Relaxed structures: Li2MgGeS4

One point defect at a time was put into Li2MgGeS4: S vacancy; S-on-Ge antisite. The perfect cell has 32 atoms. Its lattice was held, and the atoms relaxed.

Li2MgGeS4 (I-4), relaxed in PBEsol:
{"group": "I-4", "cell": {"a": 5.604, "c": 10.514}, "sites": [["Ge", "2c", 0, 0.5, 0.25], ["Li", "2a", 0, 0, 0], ["Li", "2d", 0, 0.5, 0.75], ["Mg", "2b", 0, 0, 0.5], ["S", "8g", 0.2274, 0.2646, 0.1299]]}

A neutral S vacancy in Li2MgGeS4 (I-4), 32-atom cell, relaxed in HSE06:
31
Lattice="5.6215 -5.6215 0 -5.6215 -5.6215 0 -5.6215 0 -10.5865" pbc="T T T"
Mg -8.451 -2.84 -10.582
Mg -8.366 -8.419 -10.536
Li -5.702 -5.721 -10.486
S -4.264 -9.791 -9.174
S -1.285 -7.091 -9.224
S -4.372 -4.094 -9.218
S -6.836 -7.335 -9.023
Li -3.208 -5.976 -8.201
Li -8.348 -5.675 -8.019
Ge -5.658 -2.798 -7.945
Ge -5.672 -8.806 -7.636
S -6.915 -4.083 -6.662
S -4.355 -1.467 -6.719
S -4.321 -7.236 -6.6
Mg 0.027 -5.387 -5.489
Li -2.733 -8.357 -5.273
Mg -5.583 -5.64 -5.321
Li -3.036 -2.601 -5.135
S -1.445 -6.736 -4.044
S 1.564 -4.259 -3.95
S -4.094 -4.289 -3.915
S -1.524 -1.287 -3.908
Li -0.02 -8.352 -2.696
Ge -2.751 -5.564 -2.672
Ge 2.8 -5.593 -2.65
Li 0.052 -2.778 -2.629
S -1.49 -9.941 -1.413
S -4.016 -6.893 -1.419
S 1.505 -6.874 -1.372
S -1.453 -4.322 -1.373
Li -5.538 -5.59 -0.016

A neutral S vacancy in Li2MgGeS4 (I-4), 32-atom cell, relaxed in PBEsol:
31
Lattice="5.6041 -5.6041 0 -5.6041 -5.6041 0 -5.6041 0 -10.5142" pbc="T T T"
Mg -8.339 -8.393 -10.469
Mg -2.829 -8.437 -10.503
Li -5.698 -5.708 -10.403
S -1.289 -7.046 -9.168
S -4.367 -4.091 -9.171
S -4.262 -9.777 -9.103
S -6.819 -7.306 -8.948
Li -3.208 -5.956 -8.143
Li -8.328 -5.661 -7.955
Ge -5.648 -2.786 -7.891
Ge -5.666 -8.785 -7.566
S -4.333 -1.46 -6.664
S -6.917 -4.075 -6.612
S -4.302 -7.227 -6.533
Mg 0.018 -5.348 -5.468
Mg -5.567 -5.617 -5.276
Li -2.709 -8.33 -5.221
Li -2.961 -2.635 -5.168
S -1.426 -6.718 -4.023
S -4.072 -4.25 -3.9
S 1.56 -4.227 -3.932
S -1.515 -1.304 -3.886
Li -0.013 -8.318 -2.69
Ge -2.739 -5.541 -2.654
Ge 2.785 -5.581 -2.634
Li 0.051 -2.769 -2.609
S -1.468 -9.909 -1.407
S -4.017 -6.87 -1.406
S 1.478 -6.852 -1.346
S -1.431 -4.306 -1.348
Li -5.527 -5.575 -0.023

A neutral S vacancy in Li2MgGeS4 (I-4), 32-atom cell, relaxed in r2SCAN:
31
Lattice="5.6274 -5.6274 0 -5.6274 -5.6274 0 -5.6274 0 -10.5657" pbc="T T T"
Mg -2.838 -8.471 -10.553
Mg -8.378 -8.426 -10.521
Li -5.707 -5.725 -10.464
S -4.281 -9.799 -9.153
S -1.287 -7.098 -9.206
S -4.374 -4.097 -9.201
S -6.851 -7.334 -9.011
Li -3.2 -5.972 -8.168
Li -8.363 -5.677 -8
Ge -5.663 -2.8 -7.928
Ge -5.697 -8.811 -7.617
S -4.358 -1.47 -6.7
S -4.335 -7.248 -6.578
S -6.923 -4.087 -6.646
Mg 0.028 -5.396 -5.476
Li -2.736 -8.367 -5.259
Mg -5.589 -5.642 -5.305
Li -2.991 -2.633 -5.171
S -1.446 -6.743 -4.036
S -4.087 -4.287 -3.918
S 1.566 -4.265 -3.944
S -1.522 -1.291 -3.905
Li -0.014 -8.361 -2.697
Ge -2.754 -5.568 -2.666
Ge 2.801 -5.604 -2.646
Li 0.05 -2.782 -2.623
S -1.493 -9.952 -1.412
S -4.023 -6.898 -1.416
S 1.505 -6.883 -1.363
S -1.458 -4.326 -1.361
Li -5.55 -5.597 -0.018

A neutral S-on-Ge antisite in Li2MgGeS4 (I-4), 32-atom cell, relaxed in HSE06:
{"group": "I-4", "cell": {"a": 7.95, "c": 21.173}, "sites": [["Ge", "2a", 0, 0, 0], ["Ge", "2b", 0, 0, 0.5], ["Ge", "2c", 0, 0.5, 0.25], ["Li", "4e", 0, 0, 0.2515], ["Li", "4f", 0, 0.5, 0.5008], ["Li", "8g", 0.2487, 0.2499, 0.3753], ["Mg", "8g", 0.2479, 0.2504, 0.1247], ["S", "2d", 0, 0.5, 0.75], ["S", "8g", 0.0016, 0.7707, 0.56], ["S", "8g", 0.0024, 0.2708, 0.3099], ["S", "8g", 0.003, 0.2633, 0.8105], ["S", "8g", 0.0036, 0.7694, 0.0592]]}

A neutral S-on-Ge antisite in Li2MgGeS4 (I-4), 32-atom cell, relaxed in PBEsol:
{"group": "I-4", "cell": {"a": 7.925, "c": 21.028}, "sites": [["Ge", "2a", 0, 0, 0], ["Ge", "2b", 0, 0, 0.5], ["Ge", "2c", 0, 0.5, 0.25], ["Li", "4e", 0, 0, 0.2518], ["Li", "4f", 0, 0.5, 0.5007], ["Li", "8g", 0.2492, 0.2496, 0.3752], ["Mg", "8g", 0.2475, 0.25, 0.1248], ["S", "2d", 0, 0.5, 0.75], ["S", "8g", 0.0027, 0.7689, 0.5603], ["S", "8g", 0.0038, 0.2692, 0.3103], ["S", "8g", 0.0043, 0.2612, 0.8104], ["S", "8g", 0.0055, 0.7677, 0.0594]]}

A neutral S-on-Ge antisite in Li2MgGeS4 (I-4), 32-atom cell, relaxed in r2SCAN:
{"group": "I-4", "cell": {"a": 7.958, "c": 21.131}, "sites": [["Ge", "2a", 0, 0, 0], ["Ge", "2b", 0, 0, 0.5], ["Ge", "2c", 0, 0.5, 0.25], ["Li", "4e", 0, 0, 0.2516], ["Li", "4f", 0, 0.5, 0.501], ["Li", "8g", 0.2485, 0.25, 0.3755], ["Mg", "8g", 0.2475, 0.2506, 0.1246], ["S", "2d", 0, 0.5, 0.75], ["S", "8g", 0.0014, 0.7708, 0.5602], ["S", "8g", 0.0024, 0.2709, 0.3101], ["S", "8g", 0.0031, 0.2615, 0.8111], ["S", "8g", 0.0038, 0.7691, 0.0592]]}
